Relaxed point defects in Sc4As3Te (Pm-3m)

Each is one defect in a periodic cell, named by the atoms that it adds and removes. Nearby atoms may have rearranged, and its site needn't be the most stable one. Unless it was free, the lattice is the bulk crystal's, which may come from another functional.

One interstitial H atom (As3HSc4Te), relaxed in r2SCAN+rVV10 with the lattice free:
9
Lattice="5.6024 -0.0816 -0.0817 -0.0816 5.6024 0.0817 -0.0816 0.0816 5.6024" pbc="T T T"
Te 5.307 0.096 0.104
As 5.523 2.597 2.606
Sc 2.748 2.655 2.664
As 2.725 5.482 2.687
Sc -0.005 5.408 3.049
H 1.031 4.372 4.381
Sc -0.005 3.04 5.417
Sc 2.363 5.408 5.417
As 2.725 2.678 5.491
